Relaxed structures: Fm-3m Pd(111) on Pmn21 Cu2HgSiS4(010)

14 cells of Pd(111) on 2 of Cu2HgSiS4(010), with [2-31] along [100]; the film is strained by +4.0% and −1.0% in the plane and −1.1% along its normal. The learned potential PET-MAD placed the film on the substrate, for up to three pairs of terminations. DFT then relaxed up to 6 Å on each side of the interface, with the rest of the substrate held and the rest of the film rigid, and the same atoms of each slab alone.

The interface (Cu32Hg16Pd84S64Si16), relaxed in r2SCAN+rVV10:
212
Lattice="0 7.58 0 -12.498 0 0 0 0 50.4" pbc="T T F"
S -7.129 1.705 6.885
S -0.88 1.705 6.885
S -7.134 5.898 6.876
S -0.885 5.898 6.876
S -10.461 0.006 7.516
S -4.212 0.006 7.516
Cu -9.2 1.817 7.649
Cu -2.951 1.817 7.649
Cu -9.204 5.772 7.642
Cu -2.955 5.772 7.642
Si -6.332 0.009 7.886
Si -0.083 0.009 7.886
Hg -6.313 3.809 8.062
Hg -0.064 3.809 8.062
S -9.999 3.794 8.278
S -3.75 3.794 8.278
Hg -9.321 0.004 9.973
S -6.771 0.001 10.011
Hg -3.072 0.004 9.973
S -0.522 0.001 10.011
Si -9.4 3.795 10.337
Si -3.151 3.795 10.337
S -7.271 3.791 10.494
S -1.022 3.791 10.494
Cu -12.497 1.874 11.193
Cu -6.248 1.874 11.193
Cu -12.494 5.706 11.191
Cu -6.245 5.706 11.191
S -10.223 2.069 11.304
S -3.973 2.069 11.304
S -10.219 5.523 11.303
S -3.97 5.523 11.303
S -7.096 1.689 13.328
S -0.847 1.689 13.328
S -7.096 5.891 13.328
S -0.847 5.891 13.328
Cu -9.366 1.909 13.425
Cu -3.117 1.909 13.425
Cu -9.366 5.671 13.425
Cu -3.117 5.671 13.425
S -10.392 0 14.156
S -4.143 0 14.156
Si -6.273 0 14.353
Si -0.024 0 14.353
Hg -12.456 3.79 14.537
Hg -6.207 3.79 14.537
S -9.921 3.79 14.607
S -3.671 3.79 14.607
S -6.796 0 16.435
S -0.547 0 16.435
Hg -9.332 0 16.504
Hg -3.083 0 16.504
Si -9.398 3.79 16.688
Si -3.149 3.79 16.688
S -7.268 3.79 16.885
S -1.019 3.79 16.885
Cu -12.49 1.881 17.616
Cu -6.241 1.881 17.616
Cu -12.49 5.699 17.616
Cu -6.241 5.699 17.616
S -10.221 2.101 17.713
S -3.972 2.101 17.713
S -10.221 5.479 17.713
S -3.972 5.479 17.713
S -7.096 1.689 19.748
S -0.847 1.689 19.748
S -7.096 5.891 19.748
S -0.847 5.891 19.748
Cu -9.366 1.909 19.845
Cu -3.117 1.909 19.845
Cu -9.366 5.671 19.845
Cu -3.117 5.671 19.845
S -10.392 0 20.576
S -4.143 0 20.576
Si -6.273 0 20.773
Si -0.024 0 20.773
Hg -12.456 3.79 20.957
S -9.921 3.79 21.026
Hg -6.207 3.79 20.957
S -3.671 3.79 21.026
Hg -9.332 0 22.924
S -6.796 0 22.855
Hg -3.083 0 22.924
S -0.547 0 22.855
Si -9.398 3.79 23.108
Si -3.149 3.79 23.108
S -7.268 3.79 23.305
S -1.019 3.79 23.305
Cu -12.49 1.881 24.036
Cu -6.241 1.881 24.036
Cu -12.49 5.699 24.036
Cu -6.241 5.699 24.036
S -10.221 2.101 24.133
S -3.972 2.101 24.133
S -10.221 5.479 24.133
S -3.972 5.479 24.133
S -7.15 1.716 26.15
S -0.824 5.842 26.14
S -7.134 5.874 26.126
S -0.836 1.65 26.165
Cu -3.083 5.661 26.241
Cu -9.454 1.871 26.317
Cu -3.091 1.939 26.257
Cu -9.417 5.754 26.285
S -4.14 7.579 26.855
Si -6.272 0.001 27.058
Si -12.455 7.528 27.147
S -10.359 7.576 27.246
Hg -12.42 3.753 27.337
Hg -6.306 3.798 27.444
S -3.744 3.811 27.396
S -9.901 3.84 27.489
Hg -3.181 0.228 29.222
S -0.72 7.394 29.173
S -6.625 7.506 29.156
Si -3.23 3.775 29.474
Si -9.576 3.756 29.638
S -1.118 3.552 29.673
S -7.413 3.812 29.849
S -10.51 1.933 30.213
Hg -8.837 7.461 30.348
Cu -6.594 1.823 30.422
S -4.255 2.15 30.449
Cu -6.193 5.63 30.389
Cu -0.259 1.56 30.456
S -3.836 5.58 30.498
Cu -0.449 5.597 30.451
S -10.61 5.328 30.721
Pd -6.626 3.628 32.389
Pd -9.266 4.157 32.447
Pd -2.188 5.25 32.421
Pd -3.017 0.374 32.511
Pd -8.334 1.468 32.545
Pd -11.032 1.974 32.468
Pd -1.29 2.543 32.535
Pd -3.949 3.041 32.545
Pd -0.388 7.403 32.457
Pd -5.713 0.831 32.599
Pd -12.01 4.619 32.588
Pd -4.84 5.765 32.587
Pd -7.518 6.326 32.556
Pd -10.235 6.876 32.563
Pd -9.928 0.833 34.745
Pd -0.103 1.388 34.7
Pd -5.511 2.472 34.746
Pd -8.165 3.042 34.716
Pd -1.029 4.117 34.729
Pd -3.682 4.582 34.748
Pd -6.369 5.16 34.737
Pd -1.904 6.785 34.723
Pd -7.269 0.299 34.785
Pd -2.794 1.896 34.771
Pd -10.826 3.532 34.759
Pd -9.056 5.701 34.773
Pd -11.733 6.263 34.761
Pd -4.576 7.312 34.796
Pd -11.478 0.246 36.94
Pd -9.686 2.401 36.946
Pd -12.37 2.934 36.937
Pd -2.539 3.471 36.95
Pd -5.222 4.017 36.948
Pd -0.763 5.643 36.948
Pd -1.646 0.763 36.952
Pd -4.338 1.317 36.955
Pd -7.02 1.861 36.957
Pd -7.903 4.559 36.953
Pd -10.59 5.105 36.966
Pd -3.431 6.176 36.954
Pd -6.126 6.718 36.96
Pd -8.807 7.269 36.969
Pd -3.196 0.175 39.149
Pd -5.874 0.716 39.149
Pd -8.552 1.258 39.149
Pd -11.23 1.799 39.149
Pd -1.41 2.341 39.149
Pd -4.088 2.882 39.149
Pd -6.766 3.424 39.149
Pd -9.444 3.965 39.149
Pd -12.123 4.506 39.149
Pd -2.303 5.048 39.149
Pd -4.981 5.589 39.149
Pd -7.659 6.131 39.149
Pd -10.337 6.672 39.149
Pd -0.517 7.213 39.149
Pd -7.399 0.124 41.336
Pd -10.077 0.666 41.336
Pd -0.257 1.207 41.336
Pd -2.935 1.749 41.336
Pd -5.613 2.29 41.336
Pd -8.291 2.832 41.336
Pd -10.969 3.373 41.336
Pd -1.15 3.914 41.336
Pd -3.828 4.456 41.336
Pd -6.506 4.997 41.336
Pd -9.184 5.539 41.336
Pd -11.862 6.08 41.336
Pd -2.042 6.622 41.336
Pd -4.72 7.163 41.336
Pd -11.605 0.068 43.556
Pd -1.785 0.61 43.556
Pd -4.463 1.151 43.556
Pd -7.141 1.692 43.556
Pd -9.819 2.234 43.556
Pd 0 2.775 43.556
Pd -2.678 3.317 43.556
Pd -5.356 3.858 43.556
Pd -8.034 4.4 43.556
Pd -10.712 4.941 43.556
Pd -0.892 5.482 43.556
Pd -3.57 6.024 43.556
Pd -6.248 6.565 43.556
Pd -8.927 7.107 43.556

The strained slab of Fm-3m Pd(111) alone (Pd84), relaxed in r2SCAN+rVV10:
84
Lattice="0 7.58 0 -12.498 0 0 0 0 25.6" pbc="T T F"
Pd -3.058 0.343 7.295
Pd -5.736 0.884 7.294
Pd -8.413 1.426 7.293
Pd -11.091 1.969 7.294
Pd -1.273 2.51 7.294
Pd -3.95 3.05 7.296
Pd -6.629 3.59 7.295
Pd -9.307 4.134 7.295
Pd -11.986 4.675 7.294
Pd -2.165 5.216 7.295
Pd -4.842 5.757 7.295
Pd -7.52 6.298 7.296
Pd -10.198 6.842 7.296
Pd -0.379 7.382 7.294
Pd -7.265 0.287 9.515
Pd -9.943 0.83 9.514
Pd -0.123 1.37 9.514
Pd -2.802 1.911 9.515
Pd -5.479 2.452 9.516
Pd -8.158 2.994 9.514
Pd -10.836 3.535 9.515
Pd -1.016 4.077 9.516
Pd -3.694 4.618 9.515
Pd -6.371 5.16 9.515
Pd -9.051 5.701 9.515
Pd -11.729 6.243 9.514
Pd -1.908 6.783 9.515
Pd -4.587 7.326 9.516
Pd -11.47 0.236 11.706
Pd -1.65 0.777 11.706
Pd -4.329 1.317 11.707
Pd -7.007 1.86 11.707
Pd -9.684 2.4 11.707
Pd -12.363 2.942 11.706
Pd -2.543 3.482 11.706
Pd -5.221 4.025 11.707
Pd -7.9 4.566 11.706
Pd -10.578 5.108 11.706
Pd -0.756 5.65 11.707
Pd -3.434 6.19 11.707
Pd -6.115 6.731 11.707
Pd -8.793 7.273 11.706
Pd -3.174 0.186 13.9
Pd -5.852 0.727 13.9
Pd -8.53 1.269 13.9
Pd -11.208 1.81 13.9
Pd -1.388 2.352 13.9
Pd -4.066 2.893 13.9
Pd -6.744 3.434 13.9
Pd -9.423 3.976 13.9
Pd -12.101 4.517 13.9
Pd -2.281 5.059 13.9
Pd -4.959 5.6 13.9
Pd -7.637 6.142 13.9
Pd -10.315 6.683 13.9
Pd -0.495 7.224 13.9
Pd -7.377 0.136 16.087
Pd -10.055 0.677 16.087
Pd -0.235 1.218 16.087
Pd -2.913 1.76 16.087
Pd -5.591 2.301 16.087
Pd -8.269 2.843 16.087
Pd -10.947 3.384 16.087
Pd -1.128 3.925 16.087
Pd -3.806 4.467 16.087
Pd -6.484 5.008 16.087
Pd -9.162 5.55 16.087
Pd -11.84 6.091 16.087
Pd -2.02 6.633 16.087
Pd -4.698 7.174 16.087
Pd -11.583 0.079 18.308
Pd -1.763 0.621 18.308
Pd -4.441 1.162 18.308
Pd -7.119 1.703 18.308
Pd -9.797 2.245 18.308
Pd -12.476 2.786 18.308
Pd -2.656 3.328 18.308
Pd -5.334 3.869 18.308
Pd -8.012 4.411 18.308
Pd -10.69 4.952 18.308
Pd -0.87 5.494 18.308
Pd -3.548 6.035 18.308
Pd -6.227 6.576 18.308
Pd -8.905 7.118 18.308
